Relaxed point defects in CuAlTe2 (I-42d)

Each is one defect in a periodic cell, named by the atoms that it adds and removes. Nearby atoms may have rearranged, and its site needn't be the most stable one. Unless it was free, the lattice is the bulk crystal's, which may come from another functional.

Ni in place of one Cu atom (Al12Cu11NiTe24, charge +1, atomic moments summing to 1.7 μB), relaxed in r2SCAN:
48
Lattice="3.0212 -9.0635 -6.0029 3.0212 9.0635 -6.0029 9.0635 -3.0212 6.0029" pbc="T T T"
Ni 6.061 0.012 -11.937
Cu 6.05 -2.999 -9.029
Al 9.068 -0.015 -8.99
Cu 6.028 3.025 -9.011
Te 4.527 -4.45 -7.528
Te 7.537 -1.554 -7.499
Te 4.53 1.557 -7.509
Al 6.079 -5.986 -6.042
Cu 3.024 -3.014 -6.009
Cu 9.057 -3.023 -6.011
Al 6.025 0.003 -5.99
Al 12.073 -0.004 -5.983
Al 6.045 6.032 -5.98
Te 13.619 -4.552 -4.556
Te 4.518 -7.506 -4.521
Te 7.606 -4.515 -4.495
Te 4.462 -1.511 -4.487
Te 10.506 -1.513 -4.509
Te 7.602 1.508 -4.509
Te 4.476 4.521 -4.503
Cu 9.064 -6.038 -3.01
Al 6.04 -3.011 -2.997
Al 12.074 -3.003 -3.007
Cu 3 -0.004 -2.985
Cu 9.05 -0.004 -3.006
Al 6.044 3.01 -3.006
Al 12.054 3.016 -3.012
Cu 9.068 6.032 -2.997
Te 10.597 -10.662 -1.482
Te 7.564 -7.501 -1.514
Te 4.525 -4.583 -1.511
Te 10.583 -4.583 -1.52
Te 7.548 -1.456 -1.501
Te 1.474 -1.445 -1.481
Te 10.572 1.44 -1.515
Te 4.533 1.459 -1.502
Te 7.542 4.575 -1.505
Cu 6.04 -6.05 -0.009
Al 9.068 -3.019 -0.02
Cu 6.039 -0.003 -0.002
Cu 12.084 -0.002 -0.005
Al 9.027 2.966 -0.033
Te 10.627 -7.538 1.493
Te 7.501 -4.526 1.478
Te 4.591 -1.511 1.509
Te 10.632 -1.52 1.488
Te 7.489 1.49 1.515
Al 9.084 -0.01 2.995

Ni in place of one Cu atom (Al12Cu11NiTe24, atomic moments summing to 0.9 μB), relaxed in r2SCAN:
48
Lattice="3.0212 -9.0635 -6.0029 3.0212 9.0635 -6.0029 9.0635 -3.0212 6.0029" pbc="T T T"
Cu 6.036 -2.993 -9.027
Te 4.531 -4.468 -7.524
Te 7.549 -1.555 -7.506
Te 4.53 1.561 -7.504
Al 6.044 -6.034 -6.02
Cu 3.023 -3.025 -6.007
Cu 9.059 -3.022 -6.003
Al 6.034 0 -6.007
Al 12.091 -0.018 -6.002
Cu 3.022 3.026 -6.005
Ni 3.054 9.015 -5.955
Te 4.458 -7.525 -4.521
Te 7.595 -4.532 -4.502
Te 13.605 -4.51 -4.524
Te 4.48 -1.512 -4.507
Te 10.52 -1.512 -4.504
Te 7.599 1.508 -4.511
Te 4.482 4.54 -4.51
Al 6.024 -9.056 -3.015
Cu 3.017 -6.03 -2.996
Cu 9.06 -6.041 -3.002
Al 6.038 -3.018 -3.005
Al 12.071 -3.014 -2.989
Cu 3.024 0.002 -3.009
Cu 9.057 0 -3.004
Al 6.043 3.021 -3.014
Te 10.619 -10.676 -1.46
Te 7.555 -7.518 -1.511
Te 4.528 -4.568 -1.501
Te 10.567 -4.582 -1.499
Te 7.546 -1.458 -1.504
Te 1.496 -1.443 -1.531
Te 4.537 1.466 -1.509
Te 10.573 1.457 -1.51
Te 7.546 4.576 -1.503
Cu 6.043 -6.047 -0.009
Al 3.013 -3.006 -0.008
Al 9.057 -3.019 -0.008
Cu 6.037 0 0.006
Al 9.052 3 -0.011
Te 10.621 -7.552 1.494
Te 7.498 -4.53 1.49
Te 4.58 -1.51 1.509
Te 10.625 -1.513 1.486
Te 7.5 1.498 1.515
Al 9.054 -6.046 2.99
Cu 6.054 -3.018 3.013
Al 9.072 -0.019 3.004

Ni in place of one Cu atom (Al12Cu11NiTe24, charge +2, atomic moments summing to 2.5 μB), relaxed in r2SCAN:
48
Lattice="3.0212 -9.0635 -6.0029 3.0212 9.0635 -6.0029 9.0635 -3.0212 6.0029" pbc="T T T"
Cu 6.055 -3.003 -9.021
Al 9.051 -0.022 -8.99
Cu 6.03 3.003 -9.026
Te 4.534 -4.446 -7.523
Te 7.534 -1.562 -7.486
Te 4.538 1.573 -7.496
Al 6.025 -6.041 -6.026
Cu 9.041 -3.038 -5.999
Al 6.028 0.006 -5.974
Al 12.021 0.043 -5.971
Cu 3.019 3.018 -5.998
Cu 9.058 3.017 -6.006
Al 6.099 5.994 -5.955
Te 4.423 -7.598 -4.538
Te 7.58 -4.545 -4.505
Te 13.689 -4.486 -4.517
Te 4.458 -1.521 -4.489
Te 10.496 -1.523 -4.508
Te 7.61 1.516 -4.502
Te 4.477 4.52 -4.496
Cu 9.063 -6.043 -3.021
Al 6.038 -3.02 -2.987
Al 12.078 -2.992 -2.985
Cu 3.015 0.004 -2.995
Cu 9.054 -0.003 -3.006
Al 6.052 3.016 -2.99
Al 12.069 3.014 -3.004
Cu 9.073 6.029 -2.994
Te 10.535 -10.572 -1.485
Te 7.535 -7.477 -1.534
Te 4.529 -4.61 -1.524
Te 10.576 -4.593 -1.525
Te 1.561 -1.505 -1.475
Te 7.554 -1.451 -1.503
Te 10.576 1.444 -1.509
Te 4.53 1.457 -1.499
Te 7.554 4.591 -1.496
Cu 12.08 -6.039 -0.005
Al 9.066 -3.024 -0.011
Cu 6.047 0.005 -0.001
Al 9.082 3.022 -0.018
Te 10.629 -7.54 1.491
Te 7.503 -4.534 1.488
Te 4.61 -1.495 1.514
Te 10.629 -1.515 1.494
Te 7.515 1.52 1.49
Al 9.086 0.019 2.989
Ni 9.045 -3.035 5.894

Ni in place of one Cu atom (Al24Cu23NiTe48, charge -1), relaxed in r2SCAN:
96
Lattice="-9.0635 -9.0635 -6.0029 9.0635 -9.0635 -6.0029 6.0423 -6.0423 12.0057" pbc="T T T"
Te 1.386 -16.667 -10.563
Cu 0.022 -15.126 -9.016
Te -1.515 -16.572 -7.511
Te 1.508 -13.645 -7.504
Cu 3.022 -15.109 -6.004
Al 0.003 -12.084 -6.006
Al 6.076 -12.052 -5.974
Cu -3.031 -9.068 -6.002
Cu 3.027 -9.062 -6.002
Te 7.677 -10.526 -4.558
Te 4.479 -19.636 -4.507
Te 1.554 -16.616 -4.505
Te -1.565 -13.59 -4.505
Te 4.482 -13.593 -4.508
Te -4.501 -10.572 -4.502
Te 1.561 -10.574 -4.501
Te -1.565 -7.552 -4.507
Te 4.497 -7.556 -4.503
Cu 3.02 -18.123 -3.002
Al -0.008 -15.107 -3.004
Al 6.039 -15.101 -3.007
Cu -3.03 -12.075 -3.006
Cu 3.021 -12.09 -2.998
Cu 9.043 -12.068 -3.015
Al -0.001 -9.059 -3.004
Al 6.078 -9.096 -3.041
Al -6.078 -9.027 -3.035
Cu -3.013 -6.032 -2.997
Cu 3.029 -6.048 -3.008
Te 1.516 -19.597 -1.504
Te 4.534 -16.663 -1.5
Te -4.534 -13.551 -1.505
Te 1.501 -13.551 -1.498
Te 7.55 -13.544 -1.506
Te -1.514 -10.615 -1.503
Te 4.531 -10.617 -1.503
Te 10.577 -10.621 -1.507
Te -4.53 -7.504 -1.506
Te 1.509 -7.504 -1.502
Te -1.507 -4.564 -1.5
Te 4.531 -4.578 -1.499
Cu 6.043 -18.136 0
Al 3.017 -15.111 0.002
Al 9.058 -15.099 0.003
Cu -0.012 -12.084 0.003
Cu 6.038 -12.083 -0.001
Al -3.03 -9.056 0.004
Al 3.018 -9.068 -0.002
Al 9.064 -9.063 -0.015
Cu -0.003 -6.036 0
Cu 6.042 -6.048 -0.002
Al 2.989 -2.988 -0.033
Ni 0.005 -0.004 -0.001
Te 4.584 -19.646 1.504
Te 1.454 -16.61 1.505
Te 7.505 -16.621 1.5
Te -1.464 -13.596 1.506
Te 4.576 -13.595 1.502
Te 10.629 -13.601 1.504
Te 1.455 -10.574 1.502
Te 7.502 -10.569 1.497
Te -1.457 -7.553 1.506
Te 4.575 -7.555 1.501
Te 1.458 -4.524 1.498
Al 3.019 -18.138 2.99
Al 9.071 -18.129 3.007
Cu -0.015 -15.116 3.02
Cu 6.044 -15.108 3
Cu 12.099 -15.089 3.018
Al -3.059 -12.118 3.029
Al 3.009 -12.088 3.009
Al 9.067 -12.082 2.995
Cu -0.008 -9.074 3.013
Cu 6.036 -9.064 3.006
Al 3.009 -6.033 2.991
Te 4.526 -16.573 4.498
Te 10.574 -16.573 4.5
Te 1.504 -13.638 4.507
Te 7.554 -13.641 4.499
Te -1.519 -10.545 4.501
Te 4.526 -10.529 4.506
Te 1.506 -7.595 4.502
Te 7.548 -7.6 4.509
Te -1.561 -16.49 4.554
Te 13.648 -13.72 4.554
Al -0.035 -12.11 6.037
Al 6.048 -12.081 6.009
Al 12.12 -12.121 5.976
Cu 3.02 -9.057 6.006
Cu 9.069 -9.068 6.001
Al 6.035 -6.039 6.017
Cu 3.019 -3.022 5.999
Te 1.56 -10.573 7.502
Te 7.602 -10.571 7.506
Te 4.483 -7.553 7.508
Al 6.074 -9.027 9.04
